Orthorhombic KAlS3 from first principles

KAlS3 was derived from KTlS3 (Cmc21; itself a constructed crystal) by replacing Tl by Al.

Structure relaxed by PBEsol in our DFT code. Also run on that structure: the hybrid HSE06 (VASP). Relaxed separately: the machine-learned potential PET-OMAD-S.

Computing times, on virtual CPUs of a shared AMD EPYC server
Method | k-points | One run
PBEsol (our DFT code) | 4×4×4 | 27 s on 1 CPU
r2SCAN (our DFT code) | 4×4×4 | 24 s on 1 CPU
PBE0-1/3 (our DFT code) | 2×2×2 | 27 s on 1 CPU
HSE06 (VASP) | 2×2×2 | not given
PET-OMAD-S | n/a | under 1 s on 1 CPU
One run is the wall time to compute the 10-atom cell from scratch, at fixed geometry with those k-points, plus any analysis of its bands, orbitals and charges, which differs between methods.

An atom moved by 1.6 Å as the cell relaxed, so its bonds may not be those that it was built with. The cell's proportions changed by 24% as it relaxed. A machine-learned potential finds that this structure, once disturbed, distorts and gains at least 156 meV per atom. The formation energy's elemental references include the S8 molecule.

The crystal is orthorhombic (Cmc21). Its primitive cell in extended XYZ format, in Å:
10
Lattice="0 4.7192 -3.8603 0 -4.7192 -3.8603 -6.3014 0 0" pbc="T T T"
S -6.296 2.874 -3.86
S -3.146 -2.874 -3.86
S -5.965 -0.874 -2.604
S -2.814 0.874 -5.117
S -5.965 -0.874 -5.117
S -2.814 0.874 -2.604
K -3.275 3.572 -3.86
K -0.125 -3.572 -3.86
Al -3.962 -0.792 -3.86
Al -0.812 0.792 -3.86

Method | Band gap (eV) | Formation energy (eV/atom) | Volume per atom (Å³) | Harmonic-mean electron mass (m_e)
PBEsol | 0.61 | −0.775 | 22.96 | 0.406
HSE06 | 1.10 | n/a | n/a | n/a
PET-OMAD-S | n/a | −0.767 | 23.69 | n/a

In PBEsol the gap is nearly direct; the valence edge is mainly S p; the conduction edge is mainly S p. BEEF-vdW in the program VASP disagrees on the harmonic-mean electron mass, giving 0.825 m_e. r2SCAN in our DFT code disagrees on the harmonic-mean electron mass, giving 0.799 m_e.

At 0 K, PBEsol finds it unstable, with imaginary vibration at the zone centre (down to 146i cm⁻¹).